Relaxed surfaces of SrSnF6 (P-31c)

Miller indices refer to the conventional cell with roughly a = 5.5 Å, c = 10.5 Å. A slab's termination, or an adsorbate's site, needn't be the most stable one. Unless it was free, the lattice is the bulk crystal's, which may come from another functional.

A (10-11) slab (72 F, 12 Sn and 12 Sr atoms), relaxed in r2SCAN+rVV10 with the first 38 atoms held:
96
Lattice="10.9331 0 0 2.7333 11.6635 0 0 0 28.3799" pbc="T T F"
Sr 2.733 2.949 12.027
Sr 8.2 2.949 12.027
F 3.52 7.173 11.982
F 8.986 7.173 11.982
F 4.68 10.39 12.071
F 10.146 10.39 12.071
F 4.646 4.23 12.81
F 10.113 4.23 12.81
F 3.52 0.877 13.026
F 8.986 0.877 13.026
F 7.074 9.813 13.37
F 12.54 9.813 13.37
F 6.287 6.381 13.765
F 11.754 6.381 13.765
Sn 5.467 10.896 13.829
Sn 10.933 10.896 13.829
F 1.607 3.677 14.055
F 7.074 3.677 14.055
Sr 2.733 7.82 14.19
Sr 8.2 7.82 14.19
F 1.126 0.3 14.325
F 6.593 0.3 14.325
Sn 5.467 4.744 14.551
Sn 10.933 4.744 14.551
F 4.646 9.26 14.615
F 10.113 9.26 14.615
F 3.859 5.828 15.01
F 9.326 5.828 15.01
F 4.68 3.1 15.354
F 10.146 3.1 15.354
F 6.287 11.411 15.57
F 11.754 11.411 15.57
F 6.253 5.251 16.309
F 11.72 5.251 16.309
Sr 5.467 1.028 16.353
Sr 10.933 1.028 16.353
F 7.413 8.468 16.397
F 12.88 8.468 16.397
F 11.247 2.163 7.943
F 5.823 2.109 8.299
F 9.166 5.635 8.415
F 2.143 6.102 8.439
F 12.485 11.372 8.382
F 6.996 11.3 8.462
Sr 11.372 4.418 8.83
F 9.692 11.398 9.273
F 4.231 11.534 9.271
Sn 10.819 0.958 9.444
F 9.746 8.13 9.45
F 3.925 8.288 9.412
Sn 5.351 0.836 9.631
F 9.37 2.258 9.9
F 4.632 5.6 9.861
F 7.147 7.632 9.87
Sr 5.8 9.762 9.932
Sr 11.301 9.871 10.015
Sn 8.777 6.55 10.131
Sn 3.066 6.649 10.127
F 3.735 1.875 10.161
F 12.41 7.78 10.446
F 0.914 2.349 10.506
F 10.47 5.608 10.583
F 2.127 4.955 10.761
F 7.773 4.994 10.788
F 7.514 11.112 10.947
F 12.972 11.489 10.936
F 6.349 1.757 11.1
F 1.851 2.221 17.28
F 8.894 4.152 17.444
F 3.419 4.528 17.433
F 3.16 10.647 17.592
F 8.806 10.686 17.619
F 11.396 10.032 17.797
F 7.286 1.628 17.874
F 9.456 7.861 17.934
F 4.465 2.102 18.219
Sn 2.156 9.091 18.249
Sn 7.867 8.992 18.253
Sr 10.565 5.77 18.365
Sr 5.133 5.879 18.448
F 9.763 1.719 18.48
F 3.786 8.009 18.51
F 6.301 10.041 18.519
Sn 2.849 3.142 18.749
Sn 8.314 3.019 18.936
F 12.121 7.511 18.93
F 7.008 7.353 18.968
F 6.702 4.107 19.109
F 1.241 4.243 19.107
Sr 10.494 11.222 19.55
F 3.937 4.341 19.918
F 8.79 9.539 19.941
F 9.382 4.268 19.998
F 12.7 10.006 19.965
F 2.377 1.868 20.081
F 7.885 1.814 20.437

A (11-20) slab (48 F, 8 Sn and 8 Sr atoms), relaxed in r2SCAN+rVV10 with the first 28 atoms held:
64
Lattice="9.4683 0 0 0 10.6595 0 0 0 26.814" pbc="T T F"
F 0.196 1.488 11.22
F 9.272 6.818 11.22
F 2.98 1.488 11.254
F 6.489 6.818 11.254
Sr 4.734 0 12.04
Sn 1.578 2.665 12.04
Sr 4.734 5.33 12.04
Sn 7.89 7.995 12.04
F 2.98 3.842 12.827
F 6.489 9.171 12.827
F 0.196 3.842 12.861
F 9.272 9.171 12.861
F 6.293 3.842 13.167
F 3.176 9.171 13.167
F 1.559 1.488 13.647
F 7.91 6.818 13.647
F 4.93 1.488 13.953
F 7.714 1.488 13.987
F 1.755 6.818 13.987
F 4.538 6.818 13.953
Sr 0 0 14.774
Sn 6.312 2.665 14.774
Sr 0 5.33 14.774
Sn 3.156 7.995 14.774
F 4.93 3.842 15.594
F 7.714 3.842 15.56
F 1.755 9.171 15.56
F 4.538 9.171 15.594
F 5.531 2.039 8.095
F 3.937 7.369 8.095
F 7.439 4.258 8.294
F 2.029 9.588 8.294
F 8.247 1.672 8.772
F 1.221 7.002 8.772
Sn 6.687 2.769 9.415
Sn 2.781 8.099 9.415
Sr 9.313 5.197 9.501
Sr 0.155 10.527 9.501
F 5.26 3.901 10.199
F 4.208 9.231 10.199
F 1.542 3.77 10.404
F 7.926 9.1 10.404
F 7.922 3.643 10.711
F 1.547 8.973 10.711
F 6.301 1.342 10.751
F 3.167 6.671 10.751
F 3.188 1.686 16.103
F 1.567 3.988 16.063
F 6.281 7.016 16.103
F 7.902 9.318 16.063
F 6.276 1.56 16.41
F 3.192 6.889 16.41
F 0.526 1.429 16.615
F 8.942 6.759 16.615
Sr 4.579 0.133 17.313
Sr 4.89 5.463 17.313
Sn 1.953 2.56 17.399
Sn 7.515 7.89 17.399
F 3.513 3.658 18.042
F 5.955 8.987 18.042
F 2.705 1.071 18.52
F 6.764 6.401 18.52
F 0.797 3.29 18.719
F 8.671 8.62 18.719

A (10-10) slab (36 F, 6 Sn and 6 Sr atoms), relaxed in r2SCAN+rVV10:
48
Lattice="5.4665 0 0 0 10.6595 0 0 0 30.8275" pbc="T T F"
F 4.483 1.284 8.815
F 0.984 4.046 8.815
F 1.596 1.552 9.581
F 3.871 3.778 9.581
Sn 0 2.665 9.828
Sr 2.959 0.107 10.745
Sr 2.507 5.223 10.745
F 4.599 6.826 10.867
F 0.868 9.163 10.867
F 4.766 1.552 11.32
F 0.701 3.778 11.32
F 1.625 6.889 12.172
Sn 0 7.995 12.23
F 3.841 9.101 12.172
F 2.082 1.418 12.56
F 3.384 3.912 12.56
F 4.749 6.799 13.614
F 0.717 9.19 13.614
F 4.389 1.616 14.04
Sn 2.733 2.665 13.954
F 1.078 3.714 14.04
F 1.96 1.442 15.301
F 3.507 3.888 15.301
Sr 0 0 15.414
Sr 0 5.33 15.414
F 1.96 6.772 15.526
F 3.507 9.217 15.526
F 4.389 6.945 16.788
F 1.078 9.044 16.788
Sn 2.733 7.995 16.874
F 4.749 1.469 17.214
F 0.717 3.86 17.214
F 2.082 6.748 18.268
F 3.384 9.241 18.268
Sn 0 2.665 18.597
F 1.625 1.559 18.655
F 3.841 3.771 18.655
F 4.766 6.882 19.508
F 0.701 9.108 19.508
F 4.599 1.496 19.96
F 0.868 3.833 19.96
Sr 2.959 5.437 20.082
Sr 2.507 10.553 20.082
Sn 0 7.995 20.999
F 1.596 6.882 21.247
F 3.871 9.107 21.247
F 4.483 6.614 22.012
F 0.984 9.376 22.012

A (2-1-12) slab (60 F, 10 Sn and 10 Sr atoms), relaxed in r2SCAN+rVV10 with the first 30 atoms held:
80
Lattice="9.4683 0 0 0 11.9795 0 0 0 27.6626" pbc="T T F"
F 7.91 4.086 12.292
F 6.293 10.076 12.292
F 7.714 0.565 12.636
Sr 0 2.248 12.615
F 1.755 3.931 12.594
F 4.538 3.946 12.564
F 6.489 6.555 12.636
Sr 4.734 8.238 12.615
F 0.196 9.936 12.564
F 2.98 9.921 12.594
F 4.93 0.549 12.666
F 9.272 6.539 12.666
F 1.559 0.41 12.938
F 3.176 6.4 12.938
Sn 3.156 4.619 13.831
Sn 1.578 10.609 13.831
F 3.176 2.839 14.724
F 1.559 8.828 14.724
Sr 4.734 1.001 15.047
F 6.489 2.684 15.026
F 9.272 2.699 14.996
Sr 0 6.99 15.047
F 4.93 8.689 14.996
F 7.714 8.674 15.026
F 1.755 5.307 15.068
F 4.538 5.292 15.098
F 0.196 11.282 15.098
F 2.98 11.297 15.068
F 7.91 5.152 15.37
F 6.293 11.142 15.37
F 2.913 0 7.658
F 0.998 2.106 7.736
F 1.584 5.975 7.918
F 3.97 7.584 7.883
F 0.242 11.338 8.399
F 1.753 8.781 8.512
Sr 3.842 9.999 8.523
Sn 1.549 0.743 8.933
Sn 2.563 7.004 9.166
F 3.037 1.836 9.724
F 3.487 5.465 9.952
F 2.161 11.123 10.044
F 5.01 11.186 10.144
F 9.193 5.158 10.158
Sr 0.056 9.531 10.193
F 7.692 11.106 10.242
Sr 4.746 3.459 10.276
F 6.39 5.206 10.278
F 3.784 8.239 10.314
F 0.398 1.301 10.435
F 6.279 1.619 10.517
F 7.86 7.69 10.547
F 1.301 7.393 10.601
Sn 7.912 5.87 11.392
Sn 6.335 11.85 11.443
Sn 6.335 9.368 16.219
Sn 7.912 3.368 16.271
F 7.86 1.549 17.116
F 1.301 1.846 17.061
F 6.279 7.619 17.145
F 0.398 7.937 17.227
F 3.784 1 17.349
F 6.39 4.032 17.384
Sr 4.746 5.78 17.386
F 7.692 10.112 17.42
F 9.193 4.08 17.505
F 5.01 10.032 17.518
Sr 0.056 11.687 17.469
F 2.161 10.095 17.619
F 3.487 3.773 17.71
F 3.037 7.402 17.939
Sn 2.563 2.234 18.497
Sn 1.549 8.495 18.729
Sr 3.842 11.219 19.14
F 1.753 0.457 19.151
F 0.242 9.88 19.263
F 1.584 3.264 19.745
F 3.97 1.655 19.779
F 0.998 7.132 19.927
F 2.913 9.239 20.004

A (10-10) slab (72 F, 12 Sn and 12 Sr atoms), relaxed in r2SCAN+rVV10 with the first 44 atoms held:
96
Lattice="10.6595 0 0 0 10.9331 0 0 0 29.6025" pbc="T T F"
F 1.488 0.82 12.238
F 3.842 4.646 12.238
F 1.488 6.287 12.238
F 3.842 10.113 12.238
Sr 0 2.733 12.434
Sr 5.33 2.733 12.434
Sr 0 8.2 12.434
Sr 5.33 8.2 12.434
F 6.818 0.82 12.63
F 9.171 4.646 12.63
F 6.818 6.287 12.63
F 9.171 10.113 12.63
Sn 7.995 0 14.012
F 9.171 1.607 13.993
F 6.818 3.859 13.993
Sn 7.995 5.467 14.012
F 9.171 7.074 13.993
F 6.818 9.326 13.993
F 3.842 1.947 14.189
F 1.488 3.52 14.189
F 3.842 7.413 14.189
F 1.488 8.986 14.189
F 6.818 0.787 15.414
F 9.171 4.68 15.414
F 6.818 6.253 15.414
F 9.171 10.146 15.414
F 1.488 1.126 15.61
Sn 2.665 2.733 15.59
F 3.842 4.34 15.61
F 1.488 6.593 15.61
Sn 2.665 8.2 15.59
F 3.842 9.807 15.61
F 3.842 1.913 16.972
F 1.488 3.554 16.972
F 3.842 7.379 16.972
F 1.488 9.02 16.972
Sr 0 0 17.168
Sr 5.33 0 17.168
Sr 0 5.467 17.168
Sr 5.33 5.467 17.168
F 9.171 1.913 17.364
F 6.818 3.554 17.364
F 9.171 7.379 17.364
F 6.818 9.02 17.364
F 6.549 2.143 7.781
F 9.434 3.326 7.778
F 8.863 7.105 8.319
F 7.123 9.288 8.32
Sn 7.993 2.734 8.963
F 8.345 0.83 9.167
F 7.641 4.638 9.17
Sr 5.927 0.198 9.302
Sr 10.063 5.266 9.301
F 1.491 6.373 9.526
F 3.838 10.027 9.526
F 1.62 0.904 9.557
F 3.707 4.559 9.557
Sn 7.993 8.196 9.71
F 6.42 7.149 10.094
F 9.568 9.241 10.094
F 6.619 2.401 10.409
F 9.368 3.066 10.409
F 4.088 1.363 10.836
F 1.24 4.104 10.837
Sn 2.704 5.528 10.862
F 9.052 6.908 10.937
F 6.936 9.486 10.937
Sn 2.625 10.871 10.863
F 3.761 7.161 10.99
F 1.57 9.237 10.99
F 6.899 1.039 18.613
F 9.089 9.896 18.612
F 1.607 1.292 18.665
Sn 7.956 2.672 18.74
Sn 8.034 8.262 18.739
F 3.724 9.647 18.666
F 9.419 4.095 18.765
F 6.572 6.837 18.766
F 1.292 5.134 19.194
F 4.04 5.799 19.193
F 4.24 1.05 19.509
F 1.092 9.892 19.509
Sn 2.666 0.004 19.893
F 6.953 3.641 20.045
F 9.039 7.296 20.045
F 9.168 1.827 20.077
F 6.821 9.106 20.077
Sr 0.597 2.934 20.302
Sr 4.733 8.002 20.3
F 3.018 3.562 20.432
F 2.314 7.37 20.436
Sn 2.667 5.466 20.639
F 1.796 1.095 21.284
F 3.537 9.845 21.282
F 1.226 4.874 21.824
F 4.11 6.057 21.822

A (0001) slab (24 F, 4 Sn and 4 Sr atoms), relaxed in r2SCAN+rVV10 with the first 14 atoms held:
32
Lattice="5.4665 0 0 0 9.4683 0 0 0 26.0595" pbc="T T F"
F 0.787 1.755 11.542
F 3.859 3.176 11.542
F 0.82 4.538 11.542
F 3.52 6.489 11.542
F 1.126 7.91 11.542
F 3.554 9.272 11.542
Sr 0 0 13.03
Sr 2.733 4.734 13.03
F 1.913 0.196 14.518
F 4.34 1.559 14.518
F 1.947 2.98 14.518
F 4.646 4.93 14.518
F 1.607 6.293 14.518
F 4.68 7.714 14.518
Sr 0.178 0.25 8.569
F 1.211 2.491 8.995
F 1.809 6.84 9.079
F 4.781 4.59 9.212
F 2.345 9.395 9.175
F 4.47 7.877 9.342
F 4.275 1.809 9.441
Sn 5.42 3.202 10.358
Sn 2.775 7.855 10.388
Sn 2.78 1.532 15.702
Sn 5.425 6.347 15.671
F 3.925 2.925 16.619
F 3.729 6.326 16.717
F 3.419 0.144 16.847
F 0.389 4.807 16.885
F 0.925 7.363 16.981
F 1.522 2.243 17.064
Sr 2.556 4.484 17.49

A (11-20) slab (72 F, 12 Sn and 12 Sr atoms), relaxed in r2SCAN+rVV10 with the first 36 atoms held:
96
Lattice="9.4683 0 0 0 10.6595 0 0 0 32.2805" pbc="T T F"
F 6.293 3.842 13.167
F 3.176 9.171 13.167
F 1.559 1.488 13.647
F 7.91 6.818 13.647
F 4.93 1.488 13.953
F 7.714 1.488 13.987
F 1.755 6.818 13.987
F 4.538 6.818 13.953
Sr 0 0 14.774
Sn 6.312 2.665 14.774
Sr 0 5.33 14.774
Sn 3.156 7.995 14.774
F 4.93 3.842 15.594
F 7.714 3.842 15.56
F 1.755 9.171 15.56
F 4.538 9.171 15.594
F 1.559 3.842 15.9
F 7.91 9.171 15.9
F 6.293 1.488 16.381
F 3.176 6.818 16.381
F 0.196 1.488 16.686
F 2.98 1.488 16.72
F 6.489 6.818 16.72
F 9.272 6.818 16.686
Sr 4.734 0 17.507
Sn 1.578 2.665 17.507
Sr 4.734 5.33 17.507
Sn 7.89 7.995 17.507
F 0.196 3.842 18.327
F 2.98 3.842 18.294
F 6.489 9.171 18.294
F 9.272 9.171 18.327
F 6.293 3.842 18.633
F 3.176 9.171 18.633
F 1.559 1.488 19.114
F 7.91 6.818 19.114
F 5.579 1.924 8.121
F 3.889 7.254 8.121
F 7.431 4.201 8.353
F 2.037 9.531 8.353
F 8.295 1.616 8.864
F 1.173 6.946 8.864
Sn 6.705 2.69 9.446
Sn 2.763 8.02 9.446
Sr 9.184 5.232 9.652
Sr 0.284 10.562 9.652
F 5.245 3.804 10.201
F 4.224 9.134 10.201
F 1.331 3.554 10.305
F 8.138 8.884 10.305
F 6.301 1.265 10.781
F 7.879 3.566 10.797
F 3.167 6.595 10.781
F 1.59 8.895 10.797
F 2.659 1.209 11.102
F 6.81 6.539 11.102
F 0.039 1.377 11.504
F 9.43 6.707 11.504
Sr 4.662 0.008 11.976
Sn 1.523 2.573 12.01
Sr 4.807 5.337 11.976
Sn 7.946 7.903 12.01
F 3.116 3.616 12.489
F 6.352 8.946 12.489
F 0.383 3.921 12.869
F 9.085 9.251 12.869
F 5.117 1.409 19.411
F 4.351 6.739 19.411
F 7.85 1.713 19.792
F 1.618 7.043 19.792
Sn 6.257 2.757 20.271
Sr 9.396 5.322 20.304
Sn 3.211 8.087 20.271
Sr 0.073 10.652 20.304
F 4.773 3.952 20.777
F 4.696 9.282 20.777
F 7.393 4.12 21.178
F 2.076 9.45 21.178
F 3.145 1.764 21.484
F 1.567 4.065 21.5
F 6.324 7.094 21.484
F 7.902 9.395 21.5
F 6.065 1.775 21.976
F 3.403 7.105 21.976
F 0.511 1.525 22.08
F 8.958 6.855 22.08
Sr 4.45 0.098 22.629
Sr 5.018 5.428 22.629
Sn 1.971 2.639 22.835
Sn 7.497 7.969 22.835
F 3.561 3.713 23.417
F 5.907 9.043 23.417
F 2.697 1.129 23.927
F 6.771 6.458 23.927
F 0.845 3.405 24.159
F 8.624 8.735 24.159
